Relaxed structures: Pnma SnS(100) on Fd-3m Ge(110)

4 cells of SnS(100) on 3 of Ge(110), with [010] along [1-10]; the film is strained by +1.0% and −4.1% in the plane and +1.4% along its normal. The learned potential PET-MAD placed the film on the substrate, for up to three pairs of terminations. DFT then relaxed up to 6 Å on each side of the interface, with the rest of the substrate held and the rest of the film rigid, and the same atoms of each slab alone.

The interface (66 Ge, 6 H, 32 S and 32 Sn atoms), relaxed in r2SCAN+rVV10:
136
Lattice="4.0008 0 0 0 16.974 0 0 0 57.6" pbc="T T F"
H 0.011 1.942 6.821
H 2.002 5.136 6.817
H 0.011 7.6 6.821
H 2.002 10.793 6.817
H 0.011 13.258 6.821
H 2.002 16.451 6.817
Ge 0.004 2.852 8.062
Ge 2.004 4.229 8.062
Ge 0.004 8.509 8.062
Ge 2.004 9.887 8.062
Ge 0.004 14.168 8.062
Ge 2.004 15.545 8.062
Ge 2.004 0.001 10.034
Ge 0.004 1.418 10.033
Ge 2.004 5.659 10.034
Ge 0.004 7.076 10.033
Ge 2.004 11.317 10.034
Ge 0.004 12.734 10.033
Ge 0.002 2.829 12.036
Ge 2.003 4.246 12.036
Ge 0.002 8.487 12.036
Ge 2.003 9.904 12.036
Ge 0.002 14.145 12.036
Ge 2.003 15.562 12.036
Ge 2 0 14.037
Ge 0 1.415 14.037
Ge 2 5.658 14.037
Ge 0 7.072 14.037
Ge 2 11.316 14.037
Ge 0 12.73 14.037
Ge 0 2.829 16.037
Ge 2 4.244 16.037
Ge 0 8.487 16.037
Ge 2 9.902 16.037
Ge 0 14.145 16.037
Ge 2 15.559 16.037
Ge 2 0 18.038
Ge 0 1.415 18.038
Ge 2 5.658 18.038
Ge 0 7.072 18.038
Ge 2 11.316 18.038
Ge 0 12.73 18.038
Ge 0 2.829 20.038
Ge 2 4.244 20.038
Ge 0 8.487 20.038
Ge 2 9.902 20.038
Ge 0 14.145 20.038
Ge 2 15.559 20.038
Ge 2 0 22.038
Ge 0 1.415 22.038
Ge 2 5.658 22.038
Ge 0 7.072 22.038
Ge 2 11.316 22.038
Ge 0 12.73 22.038
Ge 0.002 2.872 23.991
Ge 0.005 14.149 24.024
Ge 2.008 15.544 24.023
Ge 2.003 4.283 24.064
Ge 0.004 8.492 24.067
Ge 2.003 9.926 24.079
Ge 0.009 1.387 25.889
Ge 2.006 16.953 26.017
Ge 2.01 5.673 26.115
Ge 0.009 7.099 26.106
Ge 1.997 11.399 26.073
Ge 3.997 12.82 26.078
Ge 0.075 2.724 27.901
Ge 2.003 9.919 28.039
Ge 3.971 14.325 28.034
Ge 2.104 4.169 28.07
Ge 0.004 8.463 28.161
Ge 1.971 15.813 28.232
Sn 3.948 0.769 29.773
S 1.977 11.091 30.052
Sn 3.973 13.018 30.414
Sn 0.649 4.456 30.553
Sn 0.031 8.552 30.964
S 1.899 2.022 31.122
S 1.972 14.613 31.107
S 2.006 6.814 31.247
S 3.979 12.407 32.925
S 0.085 4.46 33.256
S 3.959 16.767 33.437
Sn 1.989 14.188 33.575
Sn 1.955 1.43 33.768
Sn 2.078 6.064 33.82
S 0.041 8.609 33.788
Sn 2.058 10.215 34.296
Sn 0.035 2.853 36.564
Sn 0.035 7.096 36.564
Sn 0.035 11.34 36.564
Sn 0.035 15.583 36.564
S 2.032 0.318 36.92
S 2.032 4.561 36.92
S 2.032 8.805 36.92
S 2.032 13.048 36.92
S 0.031 2.441 39.163
S 0.031 6.684 39.163
S 0.031 10.928 39.163
S 0.031 15.171 39.163
Sn 2.032 0.73 39.518
Sn 2.032 4.974 39.518
Sn 2.032 9.217 39.518
Sn 2.032 13.461 39.518
Sn 0.027 4.024 42.225
Sn 0.027 8.267 42.225
Sn 0.027 12.511 42.225
Sn 0.027 16.754 42.225
S 2.032 2.317 42.587
S 2.032 6.561 42.587
S 2.032 10.804 42.587
S 2.032 15.047 42.587
S 0.031 0.194 44.82
S 0.031 4.438 44.82
S 0.031 8.681 44.82
S 0.031 12.925 44.82
Sn 2.03 1.902 45.183
Sn 2.03 6.146 45.183
Sn 2.03 10.389 45.183
Sn 2.03 14.633 45.183
Sn 0.028 2.756 47.941
Sn 0.028 7 47.941
Sn 0.028 11.243 47.941
Sn 0.028 15.486 47.941
S 2.028 0.247 48.285
S 2.028 4.49 48.285
S 2.028 8.734 48.285
S 2.028 12.977 48.285
S 0.031 2.36 50.499
S 0.031 6.603 50.499
S 0.031 10.847 50.499
S 0.031 15.09 50.499
Sn 2.031 0.603 50.855
Sn 2.031 4.846 50.855
Sn 2.031 9.09 50.855
Sn 2.031 13.333 50.855

The strained slab of Pnma SnS(100) alone (32 S and 32 Sn atoms), relaxed in r2SCAN+rVV10:
64
Lattice="4.0008 0 0 0 16.974 0 0 0 33.6" pbc="T T F"
Sn 0.051 4.138 6.825
Sn 0.051 8.382 6.825
Sn 0.051 12.625 6.825
Sn 0.051 16.869 6.825
S 2.051 2.39 7.198
S 2.051 6.634 7.198
S 2.051 10.877 7.198
S 2.051 15.121 7.198
S 0.052 0.261 9.387
S 0.052 4.505 9.387
S 0.052 8.748 9.387
S 0.052 12.992 9.387
Sn 2.053 2.003 9.763
Sn 2.053 6.246 9.763
Sn 2.053 10.49 9.763
Sn 2.053 14.733 9.763
Sn 0.058 2.858 12.493
Sn 0.058 7.102 12.493
Sn 0.058 11.345 12.493
Sn 0.058 15.589 12.493
S 2.055 0.323 12.849
S 2.055 4.567 12.849
S 2.055 8.81 12.849
S 2.055 13.054 12.849
S 0.054 2.446 15.092
S 0.054 6.69 15.092
S 0.054 10.933 15.092
S 0.054 15.177 15.092
Sn 2.054 0.736 15.447
Sn 2.054 4.979 15.447
Sn 2.054 9.223 15.447
Sn 2.054 13.466 15.447
Sn 0.05 4.029 18.154
Sn 0.05 8.273 18.154
Sn 0.05 12.516 18.154
Sn 0.05 16.76 18.154
S 2.055 2.322 18.516
S 2.055 6.566 18.516
S 2.055 10.809 18.516
S 2.055 15.053 18.516
S 0.054 0.2 20.748
S 0.054 4.443 20.748
S 0.054 8.687 20.748
S 0.054 12.93 20.748
Sn 2.053 1.908 21.112
Sn 2.053 6.151 21.112
Sn 2.053 10.395 21.112
Sn 2.053 14.638 21.112
Sn 0.051 2.761 23.87
Sn 0.051 7.005 23.87
Sn 0.051 11.248 23.87
Sn 0.051 15.492 23.87
S 2.051 0.252 24.214
S 2.051 4.496 24.214
S 2.051 8.739 24.214
S 2.051 12.983 24.214
S 0.054 2.365 26.427
S 0.054 6.609 26.427
S 0.054 10.852 26.427
S 0.054 15.096 26.427
Sn 2.054 0.608 26.784
Sn 2.054 4.852 26.784
Sn 2.054 9.095 26.784
Sn 2.054 13.339 26.784
